Relaxed point defects in K3CuO2 (P41212)

Each is one defect in a periodic cell, named by the atoms that it adds and removes. Nearby atoms may have rearranged, and its site needn't be the most stable one. Unless it was free, the lattice is the bulk crystal's, which may come from another functional.

O in place of one Cu atom (Cu15K48O33, charge -1), loosely relaxed in r2SCAN:
96
Lattice="12.0453 0 0 0 12.0453 0 0 0 13.546" pbc="T T T"
O 11.203 0.458 0.033
Cu 0.038 6.069 0.032
K 9.541 3.931 0.161
K 3.792 9.558 0.202
O 4.85 1.26 0.279
O 10.806 7.295 0.297
O 10.442 1.703 0.434
O 4.873 7.295 0.363
K 2.646 0.128 1.476
K 6.215 3.279 1.639
K 0.312 9.187 1.602
K 8.695 0.187 1.704
K 2.828 6.207 1.692
K 8.723 6.423 1.735
K 6.37 9.182 1.724
K 0.153 3.398 1.789
K 11.626 0.405 2.59
O 4.224 10.324 3.036
O 10.097 4.439 3.126
O 10.222 10.361 3.063
K 5.411 0.574 3.179
O 4.208 4.285 3.168
Cu 2.943 3.029 3.319
Cu 8.894 3.13 3.383
Cu 2.997 9.058 3.369
Cu 8.994 9.125 3.44
O 1.633 1.816 3.473
K 11.477 6.619 3.457
O 7.656 1.854 3.588
K 5.468 6.562 3.555
O 1.737 7.824 3.691
O 7.733 7.893 3.789
K 2.781 11.83 4.934
K 11.847 9.324 5.011
K 11.704 3.082 5.064
K 5.852 3.17 5.098
K 2.74 5.721 5.05
K 5.836 9.358 5.074
K 8.936 11.97 5.055
K 8.815 5.801 5.159
O 4.73 7.149 6.331
O 4.637 1.149 6.477
O 10.801 7.255 6.496
K 2.447 2.459 6.615
K 2.504 8.487 6.614
O 10.731 1.211 6.677
Cu 5.965 12.025 6.739
Cu 12.012 12.009 6.733
Cu 5.978 5.934 6.751
Cu 12.009 5.96 6.768
K 8.617 8.616 6.769
O 1.209 10.726 6.822
O 1.134 4.628 7.038
K 8.488 2.449 7.071
O 7.273 10.834 7.07
O 7.19 4.686 7.168
K 5.839 8.758 8.346
K 3.242 5.754 8.396
K 5.679 2.774 8.471
K 9.32 5.84 8.464
K 11.964 8.99 8.53
K 2.991 11.804 8.502
K 11.906 2.69 8.612
K 9.447 11.811 8.579
O 7.856 1.746 9.814
O 1.921 7.618 9.805
O 7.879 7.734 9.789
K 6.603 11.491 9.834
Cu 3.161 8.896 10.022
K 0.582 5.415 10.139
K 6.558 5.468 10.117
O 1.779 1.614 10.214
Cu 9.088 3.003 10.189
Cu 9.115 8.983 10.166
O 4.446 10.13 10.22
Cu 3.017 2.898 10.263
O 4.285 4.164 10.398
O 10.362 4.22 10.488
O 10.362 10.188 10.606
K 0.326 11.675 11.359
K 6.226 2.736 11.823
K 9.24 6.325 11.8
K 0.401 8.618 11.824
K 6.275 8.826 11.794
K 3.38 12.011 11.776
K 9.098 0.376 11.944
K 3.265 6.254 11.857
K 0.054 2.737 12.055
O 7.29 4.831 13.098
O 1.563 10.474 13.245
O 1.316 4.847 13.293
O 7.345 10.794 13.291
K 9.803 9.757 13.422
K 3.463 3.426 13.458
Cu 6.068 6.054 13.504
Cu 6.08 12.036 13.525

O in place of one Cu atom (Cu15K48O33, charge -3), relaxed in r2SCAN:
96
Lattice="12.0453 0 0 0 12.0453 0 0 0 13.546" pbc="T T T"
K 3.502 3.665 0.036
Cu 6.078 6.163 0.02
O 5.161 1.582 0.139
Cu 11.82 5.872 0.129
K 3.421 9.835 0.22
O 10.494 1.421 0.338
O 10.497 7.091 0.272
O 4.944 7.486 0.389
K 2.551 6.58 1.391
K 0.159 8.83 1.533
K 6.354 3.282 1.735
K 6.283 9.411 1.695
K 8.726 0.344 1.797
K 3.328 0.566 1.751
K 11.98 3.222 1.817
K 8.698 6.126 1.821
K 0.07 0.079 1.888
O 10.228 10.339 2.872
O 4.212 4.401 3.056
K 5.354 6.718 3.141
O 4.24 10.385 3.203
Cu 2.954 3.151 3.347
Cu 8.984 9.135 3.34
O 10.099 4.434 3.415
Cu 2.96 9.145 3.437
O 1.674 1.923 3.589
Cu 8.889 3.147 3.627
K 11.521 6.514 3.678
O 1.694 7.898 3.699
O 7.68 7.961 3.73
K 5.586 0.477 3.833
O 7.657 1.878 3.9
K 11.822 9.42 4.91
K 2.66 11.906 4.946
K 2.78 5.807 4.979
K 9.09 11.916 5.023
K 11.762 3.015 5.069
K 5.742 3.389 5.101
K 5.804 9.272 5.13
K 8.731 5.939 5.189
O 4.618 7.249 6.443
O 4.675 1.212 6.474
O 10.793 7.351 6.511
O 10.651 1.23 6.749
Cu 11.981 6.009 6.75
K 2.336 8.466 6.706
Cu 5.973 0.023 6.83
Cu 11.95 0.002 6.762
K 2.425 2.484 6.792
Cu 5.896 6.055 6.771
O 1.15 10.769 6.794
K 8.403 2.485 6.851
O 1.097 4.658 6.903
K 8.573 8.664 6.859
O 7.132 4.807 7.148
O 7.268 10.863 7.111
K 3.052 5.799 8.395
K 5.709 8.925 8.37
K 5.727 2.827 8.479
K 9.334 5.926 8.461
K 11.854 9.107 8.477
K 2.928 11.839 8.491
K 11.762 2.844 8.556
K 9.394 11.88 8.639
O 1.801 7.739 9.554
O 7.792 7.902 9.739
O 7.83 1.748 9.792
O 1.823 1.855 9.805
K 6.424 5.688 9.904
Cu 3.045 8.982 9.928
K 6.572 11.53 10.042
Cu 3.083 3.072 10.114
Cu 8.999 3.072 10.093
Cu 9.069 9.074 10.202
O 4.285 10.243 10.297
O 4.303 4.347 10.401
O 10.214 4.35 10.415
K 0.674 4.88 10.716
O 10.401 10.157 10.704
K 11.864 7.807 11.426
K 3.588 0.458 11.711
K 0.88 10.588 11.661
K 6.27 2.999 11.778
K 8.943 6.334 11.827
K 9.244 0.305 11.914
K 3.112 6.701 11.921
K 6.092 8.911 11.854
K 0.501 1.947 12.319
O 1.562 8.398 13.075
K 9.634 3.675 13.173
O 7.345 10.843 13.214
O 7.286 4.88 13.286
O 1.107 4.682 13.351
O 1.797 0.022 13.464
Cu 6.228 0.169 13.47
K 9.589 9.562 13.525

O in place of one Cu atom (Cu15K48O33, charge -2, atomic moments summing to 0.9 μB), relaxed in r2SCAN:
96
Lattice="12.0453 0 0 0 12.0453 0 0 0 13.546" pbc="T T T"
Cu 6.164 6.124 0.041
Cu 0.127 6.164 0.049
K 9.568 9.688 0.071
O 4.917 1.482 0.205
K 3.436 3.615 0.158
O 10.694 7.257 0.228
O 10.466 1.516 0.285
O 4.973 7.395 0.414
K 3.009 0.184 1.535
K 0.299 8.993 1.601
K 11.954 0.077 1.721
K 6.349 3.252 1.682
K 6.206 9.392 1.704
K 8.667 0.447 1.755
K 11.873 3.287 1.848
K 8.841 6.217 1.768
K 2.814 6.32 1.801
O 10.211 10.391 2.843
O 4.193 4.29 3.128
O 4.207 10.433 3.179
O 1.614 1.795 3.297
Cu 2.898 3.041 3.266
K 5.548 6.573 3.291
Cu 8.989 9.17 3.336
O 10.125 4.501 3.448
Cu 2.974 9.169 3.453
K 5.455 0.616 3.648
Cu 8.89 3.223 3.615
O 7.725 7.963 3.744
O 7.639 1.959 3.828
K 11.526 6.612 3.751
O 1.722 7.936 3.826
K 2.601 11.967 4.94
K 11.846 2.998 5.047
K 11.806 9.521 4.955
K 9.085 12.017 4.987
K 2.815 5.727 5.067
K 5.816 9.323 5.094
K 5.738 3.345 5.151
K 8.738 5.941 5.211
O 4.632 7.256 6.434
O 4.638 1.209 6.466
O 10.821 7.312 6.475
K 2.372 8.5 6.569
Cu 5.974 0.042 6.758
O 10.726 1.291 6.767
Cu 12.006 5.98 6.773
Cu 5.894 6.053 6.798
K 8.62 8.713 6.763
Cu 11.99 0.032 6.876
K 8.486 2.591 6.853
O 1.16 10.77 6.947
K 2.436 2.464 7.048
O 1.142 4.653 6.978
O 7.258 10.869 7.012
O 7.123 4.808 7.19
K 9.309 5.966 8.448
K 5.767 8.901 8.372
K 3.161 11.751 8.41
K 5.729 2.806 8.491
K 3.08 5.862 8.476
K 11.871 8.9 8.493
K 9.271 11.936 8.531
K 11.803 2.914 8.658
O 7.791 1.777 9.841
O 7.788 7.853 9.778
O 1.876 1.666 9.909
O 1.787 7.708 9.863
K 6.502 5.582 9.958
Cu 8.982 3.093 10.093
Cu 3.049 8.958 10.079
Cu 9.037 9.097 10.119
K 6.574 11.538 10.127
Cu 3.057 2.982 10.205
O 4.352 10.174 10.308
O 4.286 4.266 10.41
O 10.195 4.385 10.372
O 10.308 10.297 10.476
K 0.544 11.526 10.54
K 0.54 5.38 10.649
K 3.424 0.188 11.776
K 9.086 6.471 11.809
K 9.173 0.366 11.906
K 6.236 2.942 11.862
K 3.271 6.348 11.938
K 0.2 8.826 11.872
K 6.175 8.859 11.872
K 0.529 2.062 12.377
K 9.814 3.837 13.074
O 1.374 11.247 13.141
O 7.28 10.897 13.232
O 0.949 4.541 13.297
O 7.407 4.888 13.265
Cu 6.07 0.136 13.5
O 1.523 7.419 13.498
K 3.214 9.354 13.475

K in place of one O atom (Cu16K49O31, charge +1), relaxed in r2SCAN:
96
Lattice="12.0453 0 0 0 12.0453 0 0 0 13.546" pbc="T T T"
Cu 0.189 6.07 0.033
K 3.568 9.618 0.058
O 7.273 10.836 0.062
Cu 6.043 0.084 0.165
O 4.863 7.399 0.24
K 3.671 3.682 0.279
K 9.53 9.532 0.345
O 4.849 1.404 0.351
O 10.912 7.316 0.397
K 8.959 0.306 1.732
K 6.396 3.255 1.699
K 8.792 6.201 1.707
K 2.757 0.279 1.751
K 0.05 3.004 1.774
K 2.916 6.431 1.775
K 6.201 9.197 1.84
K 0.287 9.337 1.771
O 4.224 4.345 3.011
O 10.229 4.339 3.116
K 11.622 6.517 3.101
O 4.178 10.432 3.173
O 10.235 10.367 3.155
K 5.525 0.573 3.342
Cu 2.959 3.127 3.374
Cu 9.023 3.063 3.413
Cu 9.013 9.088 3.458
Cu 2.959 9.16 3.459
K 5.594 6.487 3.598
O 7.766 1.832 3.719
O 1.698 7.922 3.715
K 11.618 0.431 3.825
O 1.702 1.905 3.771
O 7.746 7.866 3.769
K 5.852 3.276 5.044
K 11.829 3.36 5.082
K 8.94 5.821 5.076
K 2.783 5.897 5.065
K 11.849 9.179 5.136
K 5.761 9.309 5.127
K 2.854 11.832 5.139
K 8.767 11.797 5.065
O 10.81 1.176 6.472
O 4.753 1.3 6.456
K 2.547 2.619 6.511
O 4.753 7.211 6.515
O 10.679 7.226 6.594
Cu 5.981 0.032 6.728
K 8.573 2.517 6.677
K 8.448 8.509 6.67
Cu 6.028 5.984 6.79
Cu 11.992 6.034 6.773
K 2.539 8.54 6.937
Cu 0.031 12.016 6.883
O 7.275 4.727 6.994
O 1.225 4.802 7.015
O 7.147 10.76 7.074
O 1.267 10.769 7.223
K 9.253 11.833 8.34
K 3.372 0.056 8.45
K 11.935 2.922 8.362
K 3.29 5.799 8.443
K 11.701 8.818 8.441
K 5.866 2.926 8.457
K 9.192 5.841 8.5
K 5.866 8.761 8.521
O 1.853 7.842 9.801
K 6.505 11.566 9.805
O 7.879 1.687 9.885
K 0.438 5.697 9.926
K 1.078 11.003 9.929
O 1.709 1.688 10.027
O 7.964 7.839 10.002
Cu 9.072 2.999 10.12
Cu 3.175 9.003 10.144
Cu 2.993 2.957 10.186
Cu 9.167 9.153 10.215
O 4.286 4.18 10.4
O 10.414 4.151 10.437
K 6.537 5.606 10.399
O 4.352 10.318 10.417
O 10.431 10.436 10.387
K 11.202 0.943 10.663
K 6.161 2.761 11.835
K 3.275 6.353 11.783
K 3.236 0.31 11.949
K 9.35 6.353 11.886
K 6.278 8.967 11.933
K 8.802 0.062 11.985
K 0.444 3.197 11.999
K 0.176 8.844 11.973
O 7.323 4.874 13.192
K 9.545 3.566 13.293
O 10.833 1.339 13.417
O 1.348 10.889 13.366
Cu 0.05 0.062 13.469
Cu 6.084 6.125 13.532

K in place of one O atom (Cu16K49O31, charge +2, atomic moments summing to 0.6 μB), relaxed in r2SCAN:
96
Lattice="12.0453 0 0 0 12.0453 0 0 0 13.546" pbc="T T T"
Cu 0.157 6.06 0.043
K 3.601 9.658 0.069
O 7.285 10.818 0.072
Cu 6.062 0.074 0.164
O 4.817 7.389 0.224
O 4.87 1.397 0.349
K 3.711 3.656 0.252
K 9.508 9.489 0.344
O 10.973 7.282 0.384
K 8.981 0.29 1.729
K 6.397 3.251 1.71
K 8.776 6.178 1.717
K 2.767 0.277 1.754
K 0.029 2.966 1.788
K 2.924 6.445 1.801
K 6.196 9.172 1.843
K 0.307 9.371 1.778
O 4.198 4.356 2.975
O 10.245 4.356 3.087
O 10.249 10.35 3.144
O 4.178 10.427 3.17
K 5.557 0.55 3.331
Cu 2.931 3.143 3.334
K 11.553 6.585 3.264
Cu 9.045 3.07 3.385
Cu 9.024 9.075 3.445
Cu 2.96 9.157 3.455
K 5.604 6.47 3.643
O 7.789 1.844 3.703
O 1.683 1.921 3.746
O 1.692 7.922 3.702
O 7.762 7.848 3.753
K 11.618 0.42 3.855
K 5.857 3.266 5.038
K 11.81 3.355 5.09
K 8.909 5.792 5.092
K 2.783 5.909 5.074
K 5.76 9.311 5.129
K 2.864 11.841 5.137
K 8.761 11.8 5.058
K 11.877 9.226 5.153
O 10.811 1.165 6.482
O 4.754 1.313 6.455
K 2.552 2.64 6.475
O 4.759 7.21 6.521
O 10.684 7.237 6.542
K 8.454 8.52 6.635
Cu 5.98 0.041 6.726
K 8.566 2.503 6.704
Cu 11.993 6.048 6.742
Cu 6.023 5.976 6.805
Cu 0.041 12.019 6.901
O 7.262 4.712 7.011
O 1.217 4.814 7.023
K 2.572 8.566 6.96
O 7.146 10.767 7.066
O 1.285 10.781 7.238
K 9.253 11.814 8.335
K 3.377 0.086 8.446
K 11.929 2.907 8.353
K 3.304 5.799 8.44
K 11.707 8.821 8.432
K 5.856 2.925 8.467
K 9.189 5.851 8.484
K 5.882 8.768 8.521
K 0.441 5.681 9.81
K 6.502 11.586 9.796
O 7.905 1.708 9.893
O 1.848 7.822 9.872
K 1.105 11.016 9.927
O 7.964 7.821 10.018
O 1.683 1.712 10.062
Cu 9.087 3.026 10.142
Cu 2.963 2.979 10.22
Cu 3.172 8.996 10.172
Cu 9.174 9.127 10.222
O 4.257 4.195 10.446
K 6.521 5.602 10.389
O 4.347 10.319 10.401
O 10.436 10.411 10.385
O 10.434 4.177 10.477
K 11.185 0.914 10.635
K 6.172 2.756 11.829
K 3.286 6.367 11.77
K 3.249 0.309 11.942
K 9.307 6.32 11.866
K 0.173 8.895 11.944
K 6.273 8.971 11.922
K 8.806 0.037 11.981
K 0.401 3.182 11.986
O 7.307 4.89 13.201
K 9.462 3.5 13.306
Cu 0.069 0.076 13.45
O 10.86 1.359 13.402
O 1.357 10.891 13.352
Cu 6.057 6.13 13.529

Cu in place of one O atom (Cu17K48O31, charge +1), relaxed in r2SCAN:
96
Lattice="12.0453 0 0 0 12.0453 0 0 0 13.546" pbc="T T T"
Cu 6.1 6.107 0.048
K 9.613 9.451 0.026
Cu 0.035 12.036 0.036
Cu 6.158 0.033 0.087
K 3.636 9.689 0.064
K 9.516 3.485 0.187
O 10.811 1.233 0.288
K 3.87 3.619 0.342
O 11.085 7.13 0.305
O 4.883 7.397 0.307
O 4.946 1.308 0.43
K 2.761 0.241 1.742
K 0.217 3.06 1.677
K 8.84 6.263 1.686
K 2.83 6.365 1.667
K 0.272 9.232 1.7
K 8.873 0.138 1.762
K 6.423 3.234 1.82
K 6.283 9.229 1.775
O 4.183 4.342 3.02
O 10.225 4.285 2.996
O 10.273 10.285 3.13
O 4.192 10.371 3.118
K 5.531 0.52 3.301
K 11.573 6.497 3.275
Cu 9.02 3.026 3.414
Cu 2.944 3.1 3.381
Cu 9.025 9.04 3.412
Cu 2.976 9.089 3.39
K 5.52 6.538 3.462
K 11.552 0.456 3.565
O 1.712 7.845 3.615
O 1.697 1.867 3.744
O 7.737 7.836 3.726
O 7.749 1.823 3.779
K 5.758 3.208 5.109
K 11.772 3.277 5.062
K 8.826 5.756 5.062
K 2.787 5.869 5.073
K 11.901 9.213 5.085
K 5.751 9.284 5.12
K 2.84 11.791 5.116
K 8.794 11.786 5.101
O 10.713 1.179 6.461
O 4.693 7.227 6.53
O 10.69 7.214 6.457
O 4.668 1.223 6.569
K 2.427 2.508 6.574
K 8.487 8.544 6.628
K 8.454 2.459 6.742
Cu 11.973 5.999 6.7
Cu 5.932 5.967 6.791
Cu 5.934 12.023 6.806
Cu 11.991 12.017 6.795
O 1.168 4.741 7.008
O 7.131 4.667 7.03
K 2.501 8.554 6.956
O 1.197 10.785 7.114
O 7.167 10.751 7.075
K 11.812 2.846 8.397
K 9.137 5.862 8.383
K 11.726 8.886 8.409
K 5.703 2.834 8.523
K 3.197 5.774 8.457
K 5.823 8.794 8.503
K 9.252 11.852 8.474
K 3.213 11.971 8.52
O 1.838 7.843 9.72
K 0.284 5.726 9.796
O 7.75 1.684 9.917
O 1.75 1.793 10.009
O 7.834 7.705 9.981
K 6.515 11.506 10.026
Cu 8.973 2.969 10.098
Cu 3.047 9.113 10.114
K 0.578 11.459 10.109
O 10.232 4.229 10.244
K 6.56 5.464 10.231
Cu 9.078 8.974 10.208
Cu 2.848 3.145 10.431
O 10.361 10.203 10.449
O 4.296 10.319 10.521
O 4.222 4.278 10.616
K 11.729 2.401 11.582
K 3.517 6.606 11.685
K 9.274 6.161 11.844
K 0.282 8.796 11.845
K 9.149 0.142 11.872
K 6.225 2.756 11.919
K 6.279 8.895 11.908
K 3.198 0.341 11.953
Cu 1.643 4.426 12.202
O 7.332 4.833 13.328
Cu 0.203 5.873 13.314
O 1.342 10.847 13.309
O 7.4 10.815 13.375

Cu in place of one O atom (Cu17K48O31, charge -1), loosely relaxed in r2SCAN:
96
Lattice="12.0453 0 0 0 12.0453 0 0 0 13.546" pbc="T T T"
Cu 6.068 0.041 0.027
Cu 12.002 0.015 0.043
K 9.581 9.767 0.06
O 10.686 1.223 0.248
Cu 0.028 6.521 0.227
O 4.938 7.334 0.248
O 10.534 7.48 0.2
O 4.921 1.34 0.439
K 3.793 3.601 0.41
K 2.745 0.226 1.663
K 8.761 0.244 1.732
K 6.484 3.235 1.731
K 8.818 6.232 1.714
K 6.232 9.243 1.684
K 0.082 2.997 1.763
K 2.921 6.447 1.8
K 0.23 9.3 1.757
O 4.242 4.274 3.124
O 4.209 10.41 3.106
O 10.184 10.36 3.149
O 10.228 4.333 3.188
K 5.459 0.601 3.295
Cu 2.964 3.043 3.433
K 11.665 6.47 3.421
Cu 8.975 9.071 3.43
Cu 9.012 3.059 3.453
K 5.561 6.491 3.496
Cu 2.98 9.165 3.466
K 11.504 0.476 3.581
O 1.692 1.812 3.704
O 7.704 7.848 3.716
O 7.738 1.833 3.761
O 1.74 7.942 3.887
K 5.788 3.217 5.107
K 11.893 3.245 5.077
K 2.825 5.75 5.076
K 8.859 5.823 5.069
K 11.768 9.248 5.127
K 5.811 9.288 5.066
K 8.76 11.774 5.079
K 2.814 11.851 5.09
O 10.731 1.169 6.407
O 4.72 7.203 6.448
O 4.721 1.176 6.459
O 10.719 7.194 6.509
K 8.516 2.498 6.651
Cu 5.984 5.974 6.745
K 2.469 8.498 6.671
Cu 11.999 11.998 6.747
Cu 12.001 5.968 6.751
K 8.471 8.478 6.812
Cu 5.984 11.993 6.753
K 2.498 2.45 6.912
O 1.187 4.697 6.996
O 7.224 4.718 7.041
O 1.175 10.734 7.095
O 7.185 10.705 7.066
K 5.812 2.769 8.43
K 11.79 2.85 8.395
K 3.198 5.806 8.423
K 9.285 5.803 8.43
K 3.335 11.786 8.443
K 9.225 11.857 8.425
K 11.82 8.746 8.453
K 5.754 8.818 8.464
O 1.887 1.653 9.661
O 1.836 7.717 9.809
O 7.85 7.741 9.788
O 7.793 1.669 9.865
K 0.606 11.417 9.873
K 6.606 5.458 10.016
Cu 9.016 2.95 10.095
Cu 3.077 2.969 10.066
Cu 3.051 8.986 10.127
Cu 9.085 9.011 10.085
K 0.463 5.521 10.23
K 6.511 11.504 10.218
O 4.393 4.191 10.274
O 10.359 10.245 10.333
O 10.284 4.18 10.375
O 4.287 10.227 10.506
K 0.038 2.268 11.512
K 9.186 0.203 11.79
K 3.39 6.23 11.752
K 9.191 6.324 11.808
K 6.284 8.78 11.843
K 0.196 8.886 11.849
K 3.156 0.385 11.914
K 6.181 2.804 11.851
Cu 1.183 4.648 13.14
O 7.285 10.841 13.189
K 9.743 3.629 13.295
O 7.4 4.793 13.256
O 1.294 10.898 13.317
K 3.473 9.498 13.391
Cu 6.155 6.05 13.53
